Relaxed structures: P-3m1 SiTe2(10-10) on F-43m ZnTe(110)

5 cells of SiTe2(10-10) on 5 of ZnTe(110), with [2-423] along [1-11]; the film is strained by +4.5% and −2.4% in the plane and +0.0% along its normal. The learned potential PET-MAD placed the film on the substrate, for up to three pairs of terminations. DFT then relaxed up to 6 Å on each side of the interface, with the rest of the substrate held and the rest of the film rigid, and the same atoms of each slab alone.

The strained slab of P-3m1 SiTe2(10-10) alone (20 Si and 40 Te atoms), relaxed in r2SCAN+rVV10:
60
Lattice="-8.606 6.0853 0 -4.303 -12.1707 0 0 0 25.92" pbc="T T F"
Te -5.852 2.641 6.543
Te -3.584 -8.416 6.601
Te -10.977 -5.855 6.588
Te -4.691 -4.805 6.645
Te -5.942 -1.261 6.556
Si -6.683 0.717 7.943
Si -7.172 4.259 7.926
Si -3.716 -10.44 8.083
Si -4.769 -6.824 8.153
Si -5.799 -3.141 8.2
Te -9.129 0.615 8.156
Te -0.973 -2.536 8.336
Te -1.395 0.414 8.952
Te -6.626 -8.15 9.167
Te -7.669 -4.372 9.245
Te -5.439 1.156 10.122
Te -10.537 -7.339 10.225
Te -4.487 -2.397 10.236
Te -3.663 -6.048 10.3
Te -11.369 -3.618 10.322
Si -4.922 -8.248 11.343
Si -5.784 -4.587 11.35
Si -12.626 -5.819 11.354
Si -6.524 -0.933 11.492
Si -7.393 2.702 11.481
Te -6.023 -10.427 12.444
Te -6.884 -6.775 12.444
Te -7.744 -3.124 12.444
Te -0.86 -1.907 12.444
Te -8.605 0.527 12.444
Te -3.271 -7.822 13.53
Te -11.017 -5.388 13.53
Te -4.132 -4.171 13.53
Te -4.993 -0.52 13.53
Te -5.853 3.132 13.53
Si -4.375 -10.052 14.607
Si -5.235 -6.401 14.607
Si -6.096 -2.75 14.607
Si -6.957 0.901 14.607
Si -7.817 4.552 14.607
Te -6.589 -8.503 15.665
Te -7.45 -4.852 15.665
Te -8.31 -1.201 15.665
Te -1.426 0.017 15.665
Te -9.171 2.451 15.665
Te -10.446 -7.686 16.866
Te -3.562 -6.469 16.866
Te -11.307 -4.035 16.866
Te -4.422 -2.818 16.866
Te -5.283 0.834 16.866
Si -4.707 -11.303 17.836
Si -5.568 -7.652 17.836
Si -6.428 -4.001 17.836
Si -7.289 -0.35 17.836
Si -8.149 3.301 17.836
Te -5.761 -9.622 19.389
Te -6.621 -5.971 19.389
Te -7.482 -2.32 19.389
Te -0.597 -1.102 19.389
Te -8.343 1.332 19.389
